Relaxed structures: amorphous SiO2/HfO2 with an oxide layer of 50% Bi and 50% Na

Each slab has the added oxide between SiO2 below and HfO2 above. Learned potentials melted, quenched and relaxed it. DFT then relaxed only its middle, for up to 12 steps.

A slab (Bi4Hf24Na4O104Si24), relaxed in r2SCAN:
160
Lattice="10.5 0 0 0 10.5 0 0 0 29" pbc="T T F"
O 4.819 0.511 5.305
O 2.461 5.691 5.469
O 5.513 8.206 5.457
O 10.147 10.12 5.545
O 2.208 0.648 5.633
O 5.112 5.533 5.646
O 7.657 6.452 5.61
O 1.726 8.403 5.572
O 7.354 10.024 5.573
O 3.628 3.132 5.659
O 10.402 6.494 5.839
Si 5.764 9.775 5.9
Si 3.611 1.467 5.982
Si 6.106 6.777 6.049
Si 3.704 4.766 6.072
Si 1.471 6.856 6.106
Si 1.202 9.896 6.052
Si 8.765 9.824 6.39
Si 8.962 6.721 6.581
O 8.879 8.307 6.986
O 5.441 9.821 7.507
O 8.666 0.412 7.579
O 3.866 1.414 7.582
O 8.414 3.063 7.727
O 3.632 4.993 7.692
O 1.766 6.825 7.715
O 6.324 6.992 7.654
O 1.096 9.805 7.656
O 8.94 5.704 7.86
Si 5.03 0.634 8.399
O 6.371 1.542 8.449
Si 7.987 1.631 8.376
Si 3.048 6.274 8.537
O 0.366 1.41 8.74
Si 8.961 4.293 8.657
O 4.09 7.516 8.735
O 0.04 3.918 9.018
Si 0.824 10.412 9.133
Si 5.603 6.987 9.151
Si 0.769 2.643 9.708
O 2.393 2.619 9.798
O 4.457 0.489 9.868
O 8.426 1.631 9.92
O 8.019 4.458 9.919
Na 0.286 7.002 9.856
O 10.269 9.471 9.934
O 5.086 5.678 10.015
O 2.497 5.862 10.006
O 2.048 0.091 10.205
O 6.597 7.707 10.205
Si 3.136 1.291 10.45
Si 3.792 5.821 11.108
O 0.134 2.314 11.166
O 5.955 3.429 11.332
Si 9.091 1.803 11.388
Si 7.387 4.169 11.399
O 8.824 8.02 11.438
Si 9.771 9.365 11.546
Si 7.332 7.35 11.679
O 3.747 1.814 11.836
O 3.659 4.434 11.921
O 9.05 0.284 11.975
O 7.417 5.706 11.964
O 3.786 7.12 11.989
O 8.354 3.053 12.123
Si 4.625 3.16 12.267
Na 4.764 9.165 12.427
O 0.517 9.084 12.465
O 6.6 8.002 12.921
Bi 1.839 7.849 13.614
O 5.031 3.004 13.768
O 3.178 9.373 13.92
Bi 6.303 6.607 14.779
O 8.47 6.879 14.964
Bi 3.655 2.888 15.455
O 1.708 0.961 15.619
O 8.422 1.643 15.63
O 8.005 4.481 15.715
O 1.583 8.224 15.684
Na 7.624 9.947 15.716
O 0.113 5.107 15.816
O 4.554 1.019 15.918
Si 9.131 5.721 15.877
O 5.707 8.21 15.899
Hf 2.866 9.974 15.866
O 4.75 4.713 15.961
Na 2.519 5.99 16.073
Si 8.074 2.976 16.385
Bi 0.102 1.112 17.238
O 9.253 6.352 17.449
O 9.354 9.63 17.437
O 6.787 2.844 17.461
O 9.244 3.208 17.542
O 4.066 9.77 17.615
O 1.48 3.15 17.668
O 6.619 6.358 17.742
O 4.087 6.524 17.723
O 1.512 9.77 17.678
O 4.202 2.889 17.758
O 6.633 9.965 17.821
Hf 5.227 4.768 17.949
O 1.345 6.405 17.901
Hf 5.292 1.077 17.95
Hf 5.399 8.134 18.001
Hf 0.183 8.157 17.969
Hf 0.202 4.674 18.066
O 9.084 1.153 19.242
Hf 8.113 9.883 19.197
Hf 2.705 2.869 19.268
Hf 8.007 2.877 19.329
Hf 7.976 6.364 19.263
Hf 2.798 6.469 19.335
Hf 2.734 9.916 19.321
O 3.929 1.083 19.42
O 9.207 8.062 19.401
O 3.857 4.695 19.453
O 9.186 4.702 19.505
O 3.925 8.203 19.566
O 1.436 1.174 19.682
O 6.571 1.32 19.678
O 6.615 4.585 19.651
O 6.666 8.126 19.679
O 1.34 8.218 19.706
O 1.371 4.629 19.763
O 2.511 2.913 21.375
O 7.764 2.913 21.393
O 2.507 6.411 21.374
O 7.759 6.416 21.392
O 2.513 9.926 21.376
O 7.768 9.923 21.393
O 5.238 2.915 21.585
O 10.482 2.913 21.579
O 5.233 6.417 21.578
O 10.479 6.412 21.575
O 5.239 9.918 21.584
O 10.485 9.915 21.58
Hf 1.099 1.165 21.861
Hf 6.353 1.166 21.878
Hf 1.095 4.663 21.858
Hf 6.349 4.665 21.875
Hf 1.094 8.164 21.857
Hf 6.348 8.166 21.875
Hf 3.758 2.914 22.965
Hf 9.016 2.91 22.975
Hf 3.757 6.414 22.963
Hf 9.013 6.411 22.974
Hf 3.761 9.918 22.963
Hf 9.018 9.913 22.976
O 2.468 1.17 23.336
O 2.464 4.666 23.332
O 7.718 4.664 23.349
O 2.465 8.167 23.326
O 7.719 8.165 23.349
O 4.908 1.165 23.398
O 7.722 1.165 23.354
O 10.165 1.162 23.396
O 4.904 4.668 23.393
O 10.161 4.662 23.393
O 4.903 8.165 23.394
O 10.161 8.159 23.391

A slab (Bi4Hf24Na4O104Si24), relaxed in r2SCAN:
160
Lattice="10.5 0 0 0 10.5 0 0 0 29" pbc="T T F"
O 3.032 5.545 5.297
O 1.016 7.548 5.331
O 3.666 2.724 5.373
O 10.329 9.98 5.522
O 8.821 7.913 5.598
O 6.169 8.656 5.722
O 4.324 0.111 5.758
O 1.853 0.997 5.905
O 9.912 2.078 6.018
O 6.963 6.157 5.962
Si 2.386 6.914 5.979
O 3.54 8.05 5.959
Si 10.304 8.427 6
Si 3.625 4.202 6.063
Si 3.38 1.358 6.225
Si 0.332 0.782 6.34
Si 7.364 7.682 6.265
Si 4.714 9.126 6.303
O 7.902 3.769 6.45
O 5.187 4.408 6.431
O 10.488 4.592 6.742
Si 6.7 4.818 6.808
Si 9.413 3.357 6.885
O 2.556 3.998 7.286
O 1.871 6.428 7.462
O 10.494 8.426 7.63
Si 1.29 4.928 7.698
O 3.558 1.579 7.832
O 0.295 0.471 7.944
O 7.48 7.823 7.865
O 4.841 9.188 7.904
O 9.469 2.91 8.446
O 6.757 5.049 8.419
Si 10.331 9.633 8.719
O 4.723 3.605 9.046
Na 2.281 7.895 9.058
O 0.835 4.616 9.195
O 8.804 9.719 9.16
Si 4.145 2.065 9.274
Si 7.848 8.414 9.31
Si 5.119 9.597 9.468
O 5.06 0.717 9.651
Si 10.078 3.689 9.729
Si 5.705 4.771 9.658
O 4.951 6.181 9.995
O 6.536 9.025 9.992
O 0.815 9.33 9.959
O 8.643 7.277 10.099
O 4.072 8.652 10.278
O 8.984 4.668 10.396
O 3.126 2.216 10.511
O 0.09 2.493 10.636
O 6.42 4.277 11.024
O 2.599 6.715 10.959
Si 9.136 6.112 11.124
Si 4.175 7.172 11.067
O 0.208 6.149 11.391
Si 1.051 9.749 11.553
O 2.469 10.493 11.63
O 10.359 0.253 11.998
Si 2.893 1.555 11.992
Si 0.034 1.905 12.141
Si 1.469 6.778 12.14
O 1.05 8.359 12.363
O 8.393 6.449 12.48
Si 5.958 4.187 12.597
O 4.558 7.286 12.585
O 1.551 2.172 12.706
O 4.345 4.306 12.65
O 9.376 2.58 12.946
O 4.134 1.5 12.966
O 6.561 2.9 13.381
O 1.844 6.059 13.518
O 6.351 5.471 13.572
Si 7.83 6.09 13.987
Na 9.361 9.252 14.12
Bi 3.907 5.675 14.266
Bi 3.543 9.539 14.304
O 1.505 9.99 14.507
O 8.651 4.84 14.563
Hf 4.961 2.259 14.734
Hf 8.504 2.768 14.756
O 7.802 7.435 14.845
O 9.366 0.834 15.092
O 3.738 3.622 15.273
Na 0.343 5.364 15.423
O 4.261 0.625 15.541
Bi 0.841 1.06 15.773
O 3.425 8.039 15.795
O 10.064 3.2 15.937
O 6.761 2.581 15.953
Bi 6.947 8.146 17.067
O 1.213 4.717 17.646
O 8.787 7.164 17.611
O 1.363 9.878 17.618
Na 3.065 3.303 17.653
O 8.324 4.598 17.712
O 1.233 7.344 17.743
Hf 3.007 8.471 17.681
O 8.454 9.688 17.699
O 5.123 4.31 17.757
O 4.839 9.355 17.801
Hf 6.802 3.236 17.943
Hf 10.118 3.49 17.946
O 0.785 1.921 18.196
Hf 10.174 8.465 18.293
O 8.63 2.195 18.576
O 6.29 1.459 18.746
O 3.443 6.85 18.772
O 6.511 6.83 18.824
O 3.351 1.48 19.012
Hf 1.478 5.85 19.224
Hf 4.855 0.166 19.277
Hf 8.167 0.41 19.281
Hf 1.631 0.572 19.324
Hf 4.898 5.53 19.285
Hf 8.38 5.907 19.268
O 10.125 4.542 19.747
O 10.135 7.102 19.73
O 3.021 9.521 19.742
O 10.113 9.979 19.738
O 6.728 4.421 19.803
O 3.084 4.572 19.81
O 6.651 9.689 19.856
O 1.373 0.404 21.428
O 4.881 0.406 21.423
O 8.383 0.4 21.432
O 1.37 5.652 21.429
O 4.879 5.651 21.425
O 8.375 5.651 21.428
O 1.374 3.127 21.617
O 4.877 3.13 21.618
O 8.374 3.123 21.618
O 1.378 8.379 21.62
O 4.882 8.381 21.608
O 8.384 8.376 21.62
Hf 3.124 4.247 21.91
Hf 6.628 4.248 21.912
Hf 10.123 4.246 21.91
Hf 3.131 9.499 21.906
Hf 6.634 9.499 21.907
Hf 10.131 9.499 21.918
Hf 1.376 1.663 23.009
Hf 4.878 1.664 23.007
Hf 8.376 1.662 23.013
Hf 1.375 6.913 23.009
Hf 4.878 6.916 23.002
Hf 8.377 6.911 23.01
O 3.132 0.375 23.374
O 6.628 0.375 23.376
O 10.131 0.374 23.389
O 3.125 2.815 23.437
O 6.626 2.816 23.442
O 10.125 2.814 23.438
O 3.126 5.627 23.375
O 6.628 5.625 23.381
O 10.125 5.622 23.381
O 3.131 8.066 23.431
O 6.626 8.067 23.432
O 10.128 8.064 23.445

A slab (Bi4Hf24Na4O104Si24), relaxed in r2SCAN:
160
Lattice="10.5 0 0 0 10.5 0 0 0 29" pbc="T T F"
O 9.397 2.346 5.31
O 0.727 4.237 5.344
O 8.346 4.826 5.317
Si 9.644 3.925 5.712
O 1.41 1.772 5.78
O 10.32 10.194 5.801
O 6.551 6.678 5.924
O 3.377 3.662 5.987
Si 10.37 1.303 6.096
Si 1.814 3.294 6.19
O 2.364 9.515 6.305
Si 7.235 5.285 6.434
O 4.699 8.564 6.529
O 6.019 4.172 6.579
O 4.219 6.012 6.849
Si 0.819 9.331 6.756
Si 5.361 7.169 6.916
Si 4.443 4.417 6.971
O 0.429 7.787 7.084
O 9.6 4.135 7.299
Si 3.451 9.07 7.433
O 9.992 1.498 7.678
O 1.483 3.366 7.788
O 7.773 5.666 7.943
O 2.749 7.837 8.271
O 0.869 9.965 8.256
Si 0.24 4.218 8.417
Si 1.226 7.245 8.433
O 5.928 7.349 8.444
O 4.053 10.207 8.436
O 4.112 3.984 8.496
O 0.948 5.666 8.529
Si 10.428 0.563 8.931
O 6.597 10.324 9.098
O 5.414 2.031 9.227
Si 6.815 6.151 9.204
O 9.161 10.089 9.207
Si 5.138 0.437 9.378
Si 5.028 3.525 9.709
O 6.163 4.715 9.784
O 10.11 3.861 9.856
Si 7.896 0.21 9.951
O 0.884 7.688 9.965
O 8.193 1.835 10.061
O 0.281 1.439 10.232
O 7.429 6.83 10.528
Si 9.584 2.508 10.674
O 4.759 0.191 10.91
O 4.339 3.407 11.159
Na 0.929 5.433 11.179
O 2.503 9.45 11.338
Si 1.28 8.358 11.437
O 7.846 10.035 11.409
O 0.011 9.344 11.722
Si 3.603 10.428 11.997
O 9.275 2.861 12.165
Na 7.01 3.572 12.188
Si 7.318 6.954 12.191
Si 9.021 9.381 12.326
O 3.026 1.392 12.423
Si 3.328 3.003 12.425
O 1.993 3.861 12.408
O 1.532 7.192 12.482
O 6.025 7.896 12.602
O 8.612 7.854 12.66
O 7.318 5.571 12.929
O 4.294 9.764 13.286
Na 3.077 5.774 13.626
O 9.117 10.405 13.556
O 4.26 3.449 13.707
Si 5.372 8.701 13.853
Bi 10.416 3.834 14.046
O 4.5 7.568 14.687
Bi 0.345 0.146 14.796
O 6.402 9.363 14.914
O 10.165 2.065 15.062
O 5.49 1.619 15.159
Si 4.741 3.03 15.238
Na 7.315 5.747 15.161
Bi 7.454 0.705 15.286
O 1.534 4.721 15.254
Bi 0.512 6.598 15.676
O 5.732 4.2 15.815
O 9.413 4.973 15.756
O 2.729 9.126 16.03
O 9.37 9.867 16.011
Si 3.649 7.8 16.061
O 3.455 3.016 16.237
O 2.691 6.531 16.317
Hf 2.368 4.35 17.236
O 4.654 7.907 17.352
O 7.407 0.432 17.555
O 7.757 3.137 17.57
O 0.605 3.297 17.597
O 0.563 5.805 17.634
O 0.694 0.493 17.691
O 7.614 5.722 17.656
O 0.572 8.426 17.668
O 4.157 0.131 17.843
Hf 6.079 4.4 17.823
O 7.647 8.439 17.765
Hf 9.382 4.375 17.874
O 4.173 5.147 17.922
Hf 2.252 9.7 17.937
Hf 9.371 9.558 18.02
Hf 5.904 9.476 18.133
O 2.628 2.874 18.905
O 5.74 2.797 19.032
Hf 7.665 1.772 19.137
Hf 0.73 1.921 19.125
Hf 4.121 1.597 19.247
Hf 4.14 6.738 19.21
Hf 7.668 7.003 19.249
O 2.565 8.153 19.195
Hf 0.713 7.035 19.255
O 9.414 2.876 19.399
O 9.428 8.106 19.52
O 9.28 0.372 19.577
O 9.399 5.582 19.612
O 5.831 8.099 19.555
O 5.971 0.333 19.695
O 2.342 0.423 19.692
O 5.971 5.577 19.659
O 2.336 5.681 19.682
O 0.639 1.52 21.318
O 4.145 1.516 21.315
O 7.645 1.518 21.316
O 0.637 6.772 21.33
O 4.144 6.768 21.327
O 7.646 6.77 21.329
O 0.647 4.245 21.523
O 4.147 4.243 21.519
O 7.649 4.243 21.521
O 0.646 9.492 21.516
O 4.146 9.489 21.513
O 7.647 9.49 21.516
Hf 2.396 0.105 21.799
Hf 5.898 0.104 21.799
Hf 9.396 0.108 21.801
Hf 2.397 5.358 21.813
Hf 5.899 5.356 21.812
Hf 9.396 5.361 21.816
Hf 0.647 2.769 22.905
Hf 4.147 2.767 22.901
Hf 7.648 2.767 22.904
Hf 0.645 8.024 22.911
Hf 4.147 8.023 22.908
Hf 7.647 8.023 22.91
O 2.396 1.475 23.269
O 5.896 1.474 23.271
O 9.395 1.475 23.276
O 2.4 3.915 23.335
O 5.897 3.914 23.334
O 9.398 3.916 23.337
O 2.394 6.729 23.283
O 5.896 6.728 23.284
O 9.394 6.729 23.291
O 2.398 9.17 23.33
O 5.895 9.17 23.331
O 9.397 9.172 23.333

A slab (Bi4Hf24Na4O104Si24), relaxed in r2SCAN:
160
Lattice="10.5 0 0 0 10.5 0 0 0 29" pbc="T T F"
O 9.19 0.723 5.274
O 6.332 1.3 5.253
O 3.861 0.31 5.417
O 1.359 10.039 5.5
O 3.289 8.157 5.68
O 3.444 5.372 5.833
Si 7.74 1.018 6.028
Si 10.483 0.13 6.145
Si 4.929 1.329 6.107
Si 2.856 9.693 6.063
O 4.402 2.863 6.187
Si 3.821 6.833 6.459
O 5.456 6.79 6.476
O 7.414 4.981 6.746
O 1.947 3.514 6.832
Si 3.469 4.04 6.782
O 8.003 7.577 6.842
O 7.447 10.14 6.809
O 0.426 1.409 7.015
O 7.867 2.301 7.014
O 9.841 3.925 6.981
O 9.927 9.384 7.018
Si 6.879 6.454 7.171
Si 0.567 2.962 7.407
Si 8.284 3.799 7.442
Si 8.409 9.022 7.447
O 5.157 0.792 7.641
O 3.045 9.826 7.693
O 3.082 6.84 7.938
O 3.98 4.497 8.288
O 5.314 8.679 8.461
Si 4.472 10.071 8.466
O 6.716 6.516 8.79
O 0.556 2.949 9.025
O 8.104 3.951 9.034
O 8.279 9.181 9.039
Si 3.374 5.762 9.107
Si 5.688 7.496 9.55
O 2.085 5.139 9.837
O 4.006 0.117 9.899
O 4.448 6.557 10.072
Si 1.554 3.606 10.155
O 2.891 2.671 10.303
Si 7.986 3.466 10.553
Si 7.994 8.882 10.62
O 8.762 2.069 10.737
O 6.55 8.083 10.78
Si 3.391 1.227 10.919
O 6.436 3.324 11.087
O 9.182 8.151 11.399
O 7.772 10.281 11.351
O 0.72 3.816 11.521
O 8.645 4.556 11.546
O 2.037 0.675 11.586
O 4.705 1.441 11.858
Si 8.549 1.036 11.972
Si 5.935 2.366 12.34
Si 10.069 4.642 12.368
Na 6.547 5.796 12.406
O 10.389 6.216 12.435
O 9.979 0.735 12.648
O 7.328 1.672 12.907
Si 9.37 7.425 12.878
Si 1.138 0.747 12.963
O 5.266 3.191 13.522
O 7.969 7.024 13.493
O 1.57 9.883 13.686
Na 2.043 4.152 13.805
O 1.514 1.98 13.875
O 10.086 4.093 13.851
O 2.084 7.273 14.104
O 10.13 8.252 14.061
Si 1.187 8.548 14.506
O 3.861 5.102 14.57
O 6.464 5.145 14.621
Si 5.177 4.217 14.793
Bi 10.242 2.67 15.539
Na 10.421 5.775 15.695
Bi 7.249 6.632 15.834
Bi 3.354 6.787 15.849
Bi 3.412 1.454 16.032
O 5.365 7.64 15.981
Na 6.78 1.578 16.131
O 5.131 3.325 16.133
O 1.381 3.858 16.112
O 1.384 8.812 16.083
O 8.723 3.993 16.212
O 4.958 0.076 16.289
O 2.601 0.381 17.633
O 6.754 5.34 17.735
O 3.401 5.309 17.823
Hf 5.296 9.263 17.791
O 7.104 0.023 17.864
O 10.23 10.485 17.949
O 3.394 2.719 17.956
O 10.339 2.7 18
O 10.387 5.239 17.969
O 10.206 7.949 18.027
O 7.01 8.026 17.967
O 3.404 8.223 18.004
O 6.855 2.768 18.098
Hf 1.433 9.247 18.139
Hf 8.607 4.02 18.236
Hf 1.586 4.055 18.213
Hf 5.117 3.978 18.266
Hf 8.641 9.307 18.501
O 4.965 0.21 19.252
Hf 3.219 1.298 19.49
Hf 6.817 1.333 19.5
Hf 10.339 1.339 19.524
Hf 6.801 6.637 19.503
Hf 10.364 6.585 19.509
Hf 3.393 6.714 19.477
O 5.102 5.445 19.701
O 1.681 5.496 19.683
O 8.531 5.499 19.654
O 1.546 0.141 19.808
O 8.583 0.21 19.925
O 1.602 2.741 19.886
O 5.066 2.703 19.936
O 8.615 2.724 19.932
O 1.582 7.983 19.869
O 5.162 7.99 19.886
O 8.572 7.981 20.026
O 3.339 1.59 21.612
O 6.841 1.589 21.611
O 10.343 1.589 21.61
O 3.34 6.839 21.616
O 6.838 6.841 21.615
O 10.343 6.84 21.615
O 3.341 4.112 21.808
O 6.841 4.112 21.806
O 10.34 4.111 21.803
O 3.343 9.364 21.805
O 6.84 9.361 21.809
O 10.34 9.361 21.806
Hf 1.59 2.993 22.096
Hf 5.09 2.994 22.096
Hf 8.59 2.993 22.096
Hf 1.591 8.244 22.099
Hf 5.089 8.242 22.102
Hf 8.59 8.243 22.1
Hf 3.342 0.328 23.193
Hf 6.841 0.327 23.194
Hf 10.341 0.328 23.192
Hf 3.34 5.577 23.197
Hf 6.841 5.577 23.195
Hf 10.341 5.577 23.194
O 1.589 1.617 23.568
O 5.091 1.612 23.563
O 8.59 1.613 23.564
O 1.588 4.426 23.622
O 5.091 4.422 23.625
O 8.591 4.424 23.623
O 1.59 6.868 23.571
O 5.088 6.863 23.571
O 8.591 6.864 23.569
O 1.592 9.678 23.621
O 5.09 9.671 23.63
O 8.591 9.674 23.626

A slab (Bi4Hf24Na4O104Si24), relaxed in r2SCAN:
160
Lattice="10.5 0 0 0 10.5 0 0 0 29" pbc="T T F"
O 3.067 4.83 5.292
O 5.625 4.54 5.412
O 4.667 7.1 5.36
O 2.52 8.545 5.487
O 5.421 1.825 5.672
O 1.335 2.779 5.701
O 0.708 10.421 5.744
Si 4.436 5.567 5.806
O 0.04 7.7 5.821
O 4.965 9.688 5.804
O 9.241 5.176 5.932
Si 4.02 8.399 6.096
O 3.071 0.876 6.193
O 7.597 3.036 6.171
Si 1.106 8.886 6.204
Si 1.522 1.25 6.307
Si 5.995 3.208 6.276
Si 2.011 4.146 6.334
Si 4.64 0.647 6.438
Si 10.241 6.297 6.599
O 1.077 5.396 6.788
Si 8.636 4.002 6.901
O 4.352 5.691 7.426
O 9.753 3.099 7.642
O 2.792 3.655 7.687
O 3.855 8.33 7.726
O 5.402 3.393 7.801
O 1.316 8.785 7.831
O 1.115 1.322 7.852
O 5.012 0.699 8.022
O 9.558 6.74 8.019
O 7.817 4.798 8.058
Si 4.153 4.334 8.285
Si 10.461 2.067 8.66
Si 2.661 8.774 8.748
Si 8.626 5.834 8.987
O 9.369 0.982 9.149
Na 5.752 7.631 9.091
O 3.034 10.224 9.33
Si 4.469 0.46 9.53
O 4.12 4.709 9.825
O 0.69 2.731 9.93
O 9.629 4.94 9.911
O 7.542 6.484 9.935
O 2.602 7.819 10.038
O 5.602 9.99 10.119
Na 6.868 3.761 10.171
O 4.127 1.762 10.443
Si 8.663 0.88 10.654
O 7.508 1.905 10.836
O 8.143 9.835 10.904
O 6.34 7.915 11.278
Si 6.624 9.497 11.318
Si 4.306 5.049 11.422
Si 0.457 2.339 11.493
Si 9.776 5.034 11.528
O 9.987 1.069 11.648
O 5.863 5.334 11.595
Si 2.881 7.877 11.661
Si 3.523 2.115 11.937
O 0.377 6.133 11.889
O 3.464 6.349 11.889
Si 7.042 6.5 11.851
O 1.917 2.035 12.103
O 8.337 5.441 12.117
O 3.886 9.072 12.061
O 10.273 3.635 12.181
O 3.904 3.69 12.214
O 1.612 8.169 12.605
O 6.177 10.096 12.746
O 4.078 1.065 13.013
Si 0.598 7.034 13.245
Si 4.615 10.029 13.201
O 6.932 6.984 13.431
O 9.71 7.597 13.801
O 1.422 6.198 14.357
O 4.367 9.431 14.656
Bi 3.451 5.93 14.898
Bi 8.245 6.299 14.937
Bi 1.275 2.803 15.652
Bi 9.006 9.697 15.775
Na 2.333 9.789 15.894
O 2.813 1.529 16.031
O 6.924 9.832 16.017
O 10.305 1.271 16.084
O 6.509 6.962 16.159
O 2.817 4.803 16.437
O 3.503 7.489 16.363
Hf 5.346 8.743 16.35
O 9.32 7.543 16.507
O 4.445 10.177 17.65
Na 6.639 1.203 17.787
O 1.244 2.804 17.793
O 8.878 10.206 17.814
O 8.317 5.14 17.867
O 1.409 0.04 17.997
O 4.816 2.428 17.991
O 8.474 2.432 17.995
Hf 3.142 1.464 18.062
O 4.874 5.2 18.062
O 1.158 5.712 18.15
Hf 3.124 6.267 18.094
Hf 10.123 1.418 18.211
Hf 6.613 6.245 18.179
Hf 9.794 6.541 18.309
O 5.389 7.875 18.322
O 7.977 7.511 19.01
O 2.912 8.076 19.168
O 10.368 8.162 19.308
Hf 4.895 3.716 19.544
Hf 8.296 3.728 19.533
Hf 4.712 9.335 19.5
Hf 1.283 4.054 19.553
Hf 8.479 9.316 19.571
Hf 1.416 9.376 19.573
O 2.95 2.81 19.664
O 10.193 2.795 19.813
O 6.591 10.123 19.847
O 6.604 2.756 19.907
O 3.162 0.115 19.987
O 10.105 0.123 20.026
O 3.058 5.342 19.965
O 6.591 5.299 19.995
O 9.973 5.334 20.015
O 1.343 4.149 21.668
O 4.841 4.147 21.669
O 8.341 4.148 21.667
O 1.342 9.399 21.666
O 4.841 9.398 21.667
O 8.342 9.399 21.664
O 1.344 1.426 21.86
O 4.843 1.425 21.861
O 8.342 1.425 21.86
O 1.343 6.676 21.861
O 4.842 6.674 21.864
O 8.343 6.675 21.86
Hf 6.592 0.312 22.15
Hf 10.093 0.313 22.149
Hf 3.092 0.312 22.151
Hf 3.092 5.561 22.153
Hf 6.592 5.561 22.152
Hf 10.093 5.562 22.151
Hf 1.343 2.897 23.25
Hf 8.343 8.148 23.248
Hf 4.843 2.897 23.252
Hf 8.343 2.897 23.251
Hf 1.343 8.149 23.251
Hf 4.844 8.148 23.251
O 3.09 4.192 23.627
O 6.592 4.193 23.626
O 10.092 4.191 23.624
O 3.09 9.443 23.624
O 6.593 9.443 23.623
O 10.091 9.442 23.621
O 3.094 1.75 23.675
O 6.593 1.752 23.675
O 10.092 1.75 23.674
O 3.092 7.001 23.676
O 6.594 7.003 23.674
O 10.093 7.001 23.675

A slab (Bi4Hf24Na4O104Si24), relaxed in r2SCAN:
160
Lattice="10.5 0 0 0 10.5 0 0 0 29" pbc="T T F"
O 4.816 9.271 5.26
O 5.303 1.534 5.386
O 2.946 6.941 5.483
O 7.318 10.379 5.471
O 1.127 8.597 5.574
O 5.71 4.229 5.687
Si 5.718 0.02 5.833
O 1.994 0.681 5.903
O 0.053 6.23 6.05
O 5.503 6.865 5.968
Si 4.252 7.87 5.976
O 3.381 3.003 6.234
O 7.854 5.862 6.186
Si 1.434 7.113 6.169
O 9.991 10.393 6.177
O 0.699 2.908 6.343
Si 5.011 2.874 6.268
Si 1.025 9.971 6.402
Si 8.499 0.38 6.483
O 8.59 2.023 6.46
Si 6.28 5.552 6.474
Si 2.096 2.129 6.659
Si 9.253 5.872 7.018
Si 9.8 2.844 7.19
O 3.852 8.416 7.442
O 5.594 0.103 7.457
O 9.397 4.352 7.556
O 5.571 2.79 7.812
O 1.685 7.072 7.788
O 1.512 9.627 7.932
O 8.112 10.235 7.926
O 6.005 5.307 8.075
O 2.183 1.842 8.264
O 9.069 6.907 8.281
Si 2.499 8.381 8.324
O 10.091 1.973 8.527
Si 6.66 10.375 8.638
Si 5.738 3.947 8.951
O 6.378 8.855 9.174
Si 1.051 2.051 9.449
O 4.248 4.057 9.62
Na 9.936 10.12 9.592
O 6.75 0.835 9.921
Si 9.432 6.889 9.87
O 2.76 8.15 9.888
O 1.538 3.549 9.974
O 6.815 4.013 10.145
O 0.455 7.041 10.297
O 8.623 8.198 10.476
O 0.803 1.006 10.577
Si 2.946 4.089 10.607
O 8.835 5.584 10.614
Si 6.952 8.266 10.558
O 6.477 6.727 10.745
Si 7.277 5.316 11.017
O 2.664 5.661 10.981
Si 1.985 7.146 10.95
Si 6.431 0.511 11.531
O 4.884 0.918 11.712
O 6.578 9.354 11.694
O 3.338 3.168 11.895
O 1.832 7.799 12.378
O 7.496 1.221 12.487
O 7.105 5.005 12.56
Si 3.833 1.766 12.662
Bi 9.525 1.919 12.887
Na 10.001 7.449 12.905
O 2.621 0.88 13.174
O 4.827 2.339 13.84
O 9.04 3.733 13.774
O 0.001 9.361 13.893
Si 8.005 4.955 13.973
Bi 2.178 9.31 14.068
O 8.698 6.334 14.366
Bi 4.738 4.447 14.544
O 9.628 1.194 14.806
O 6.781 4.65 15.025
O 2.174 7.22 15.291
Si 10.009 10.177 15.258
Bi 6.075 1.482 15.658
Na 6.868 7.024 15.968
Na 10.277 7.089 15.974
O 8.714 9.556 16.014
O 4.829 10.408 16.04
O 0.97 10.036 16.054
O 4.795 3.221 16.238
O 4.427 5.968 16.342
Si 3.096 6.919 16.547
O 3.413 8.273 17.455
O 6.644 0.578 17.839
O 2.321 6.116 17.756
O 6.547 8.512 17.791
O 6.77 3.226 17.888
O 10.104 8.486 17.92
O 10.009 0.524 18.002
O 10.041 3.29 17.969
Hf 5.012 4.341 18.013
O 6.7 5.739 17.969
O 9.979 5.786 17.95
Hf 4.859 9.816 18.026
O 3.008 0.434 18.072
O 2.974 3.549 18.069
Hf 8.342 9.662 18.097
Hf 1.2 9.867 18.15
Hf 1.192 4.435 18.425
Hf 8.354 4.451 18.427
Hf 6.508 7.172 19.41
Hf 6.616 1.833 19.473
Hf 3.069 1.928 19.451
Hf 10.032 1.855 19.503
O 4.883 2.987 19.549
Hf 3.089 7.161 19.488
Hf 10.078 7.162 19.454
O 1.446 8.317 19.546
O 8.284 8.228 19.607
O 4.758 8.31 19.619
O 4.687 5.726 19.692
O 4.89 0.493 19.832
O 1.276 2.989 19.826
O 8.274 0.447 19.878
O 1.235 0.501 19.908
O 8.321 3.024 19.86
O 1.27 5.74 19.975
O 8.332 5.742 19.97
O 3.048 1.629 21.572
O 6.543 1.625 21.573
O 10.048 1.624 21.578
O 3.05 6.878 21.579
O 6.545 6.875 21.582
O 10.045 6.874 21.582
O 10.048 4.348 21.773
O 3.042 4.352 21.774
O 6.544 4.351 21.773
O 3.044 9.603 21.777
O 6.546 9.598 21.772
O 10.045 9.599 21.769
Hf 1.294 0.215 22.059
Hf 4.796 0.212 22.06
Hf 8.295 0.214 22.059
Hf 1.295 5.463 22.067
Hf 4.794 5.465 22.067
Hf 8.297 5.464 22.064
Hf 3.045 2.876 23.159
Hf 6.543 2.877 23.157
Hf 10.046 2.878 23.16
Hf 3.045 8.129 23.164
Hf 6.546 8.126 23.164
Hf 10.046 8.131 23.161
O 1.303 1.582 23.532
O 4.797 1.582 23.531
O 8.288 1.586 23.529
O 1.301 6.835 23.536
O 4.795 6.832 23.541
O 8.297 6.834 23.537
O 1.293 4.022 23.592
O 4.791 4.023 23.588
O 8.297 4.025 23.584
O 1.291 9.276 23.586
O 4.796 9.272 23.585
O 8.296 9.276 23.585
